Relaxed structures: β-Al0.25Ga1.75O3/β-In0.25Ga1.75O3 on β-Al0.5In0.25Ga1.25O3(−201)

Each layer is strained to the substrate's lattice, and an alloy is one ordered cell. In a superlattice, the layers' middles were held while the interfaces relaxed.

A superlattice of the two layers (Al3Ga42In3O72), relaxed in r2SCAN:
120
Lattice="14.8576 0 0 0 3.054 0 5.8566 0 28.2023" pbc="T T T"
O 3.401 0 0.941
O 5.751 1.527 0.913
O 13.179 0 0.983
O 10.729 1.527 0.995
O 8.261 0 1.197
O 0.883 1.527 1.199
Ga 14.859 0 1.737
Ga 7.39 1.527 1.752
Ga 3.472 0 2.814
Ga 10.827 1.527 2.864
O 9.959 0 3.44
O 2.611 1.527 3.394
O 5.148 0 3.596
O 14.967 0 3.615
O 7.585 1.527 3.625
O 12.511 1.527 3.618
Al 8.523 0 4.642
Ga 13.209 0 4.602
Ga 5.835 1.527 4.592
Ga 1.095 1.527 4.651
O 1.789 0 5.634
O 6.853 0 5.619
O 9.186 1.527 5.58
O 14.196 1.527 5.649
O 4.337 1.527 5.841
O 11.71 0 5.85
Ga 3.461 0 6.391
Ga 10.834 1.527 6.4
Ga 6.936 0 7.486
Ga 14.287 1.527 7.518
O 6.062 1.527 8.036
O 13.414 0 8.077
O 8.614 0 8.239
O 3.567 0 8.255
O 11.042 1.527 8.265
O 15.975 1.527 8.252
Ga 16.663 0 9.247
Ga 4.551 1.527 9.25
Ga 9.296 1.527 9.241
Al 11.959 0 9.251
O 10.294 0 10.244
O 2.81 1.527 10.232
O 12.613 1.527 10.192
O 5.227 0 10.277
O 15.173 0 10.506
O 7.778 1.527 10.46
Ga 6.909 0 11.029
Ga 14.255 1.527 10.989
Ga 10.352 0 12.108
Ga 3.081 1.527 12.066
O 17.102 0 12.626
O 9.493 1.527 12.66
O 14.31 1.527 12.848
O 7.075 0 12.886
O 11.975 0 12.931
O 4.705 1.527 12.896
Ga 5.343 0 13.912
In 15.429 0 13.906
Ga 8.032 1.527 13.913
Ga 12.605 1.527 13.95
O 6.307 1.527 14.913
O 8.66 0 14.957
O 13.536 0 15.003
O 16.151 1.527 15.117
O 3.858 0 15.177
O 11.131 1.527 15.187
Ga 17.848 1.527 15.737
Ga 10.304 0 15.779
Ga 6.546 1.527 16.759
Ga 13.764 0 16.853
O 5.701 0 17.325
O 12.919 1.527 17.419
O 10.507 0 17.63
O 8.157 1.527 17.617
O 17.807 1.527 17.589
O 15.395 0 17.68
In 4.048 0 18.655
Ga 8.782 0 18.654
Ga 11.466 1.527 18.652
Ga 16.048 1.527 18.677
O 12.097 0 19.707
O 16.989 0 19.729
O 9.741 1.527 19.655
O 7.306 0 19.917
O 4.758 1.527 19.87
O 14.585 1.527 19.941
Ga 13.75 0 20.524
Ga 6.452 1.527 20.497
Ga 9.99 1.527 21.502
Ga 17.205 0 21.586
O 9.145 0 22.079
O 16.37 1.527 22.176
O 13.953 0 22.389
O 18.834 0 22.44
O 6.402 1.527 22.352
O 11.594 1.527 22.384
In 7.515 0 23.446
Ga 12.231 0 23.409
Ga 14.916 1.527 23.45
Ga 19.491 1.527 23.431
O 5.595 0 24.504
O 15.564 0 24.461
O 13.174 1.527 24.476
O 10.753 0 24.669
O 8.241 1.527 24.66
O 18.048 1.527 24.723
Ga 17.204 0 25.289
Ga 9.94 1.527 25.305
Ga 5.827 0 26.365
Ga 13.255 1.527 26.357
O 12.377 0 26.942
O 19.835 1.527 26.95
O 14.921 1.527 27.144
O 7.506 0 27.159
O 17.349 0 27.16
O 10.023 1.527 27.17
Ga 8.223 1.527 28.119
Al 10.944 0 28.177
Ga 15.604 0 28.152
Ga 18.339 1.527 28.194
